Relaxed surfaces of Ra2P (I-42d)

Miller indices refer to the conventional cell with roughly a = 10.0 Å, c = 10.0 Å. A slab's termination, or an adsorbate's site, needn't be the most stable one. Unless it was free, the lattice is the bulk crystal's, which may come from another functional.

A (112) slab (12 P and 24 Ra atoms), relaxed in r2SCAN+D4 with the first 12 atoms held:
36
Lattice="8.7946 0 0 0 14.1439 0 0 0 27.8545" pbc="T T F"
Ra 3.512 11.492 12.164
Ra 7.909 13.26 12.164
Ra 2.19 5.261 12.538
Ra 6.587 5.347 12.538
P 8.325 2.644 13.147
P 3.928 7.964 13.147
P 0.965 11.5 14.208
P 5.363 13.252 14.208
Ra 2.027 0.884 14.317
Ra 6.425 9.724 14.317
Ra 6.455 1.811 15.691
Ra 2.058 8.797 15.691
Ra 6.381 3.918 8.07
Ra 1.984 6.69 8.07
Ra 0.546 12.246 8.313
Ra 4.943 12.505 8.313
P 7.146 0.721 9.08
P 2.749 9.886 9.08
P 3.981 4.72 9.935
P 8.378 5.888 9.935
Ra 0.88 2.591 10.053
Ra 5.277 8.016 10.053
Ra 5.176 1.755 11.459
Ra 0.778 8.853 11.459
Ra 0.477 4.28 16.169
Ra 4.874 6.328 16.169
Ra 8.177 12.253 17.032
Ra 3.78 12.499 17.032
P 1.088 1.097 17.363
P 5.485 9.511 17.363
P 6.607 4.314 18.05
P 2.21 6.294 18.05
Ra 3.509 3.314 18.747
Ra 7.906 7.294 18.747
Ra 7.894 1.915 19.701
Ra 3.497 8.693 19.701

A (001) slab (8 P and 16 Ra atoms), relaxed in r2SCAN+D4 with the first 12 atoms held:
24
Lattice="10.0013 0 0 0 10.0013 0 0 0 24.8484" pbc="T T F"
Ra 0.655 1.906 10.574
Ra 9.346 8.096 10.574
P 7.501 1.239 11.117
P 2.5 8.763 11.117
Ra 4.345 1.906 11.66
Ra 5.656 8.096 11.66
Ra 8.096 4.345 13.188
Ra 1.906 5.656 13.188
P 1.239 2.5 13.731
P 8.763 7.501 13.731
Ra 8.096 0.655 14.274
Ra 1.906 9.346 14.274
Ra 6.912 0.464 8.014
Ra 3.09 9.537 8.014
P 4.254 2.482 8.55
P 5.747 7.519 8.55
Ra 6.914 4.466 8.864
Ra 3.087 5.535 8.864
Ra 4.466 3.087 15.984
Ra 5.535 6.914 15.984
P 7.519 4.254 16.298
P 2.482 5.747 16.298
Ra 0.464 3.09 16.835
Ra 9.537 6.912 16.835
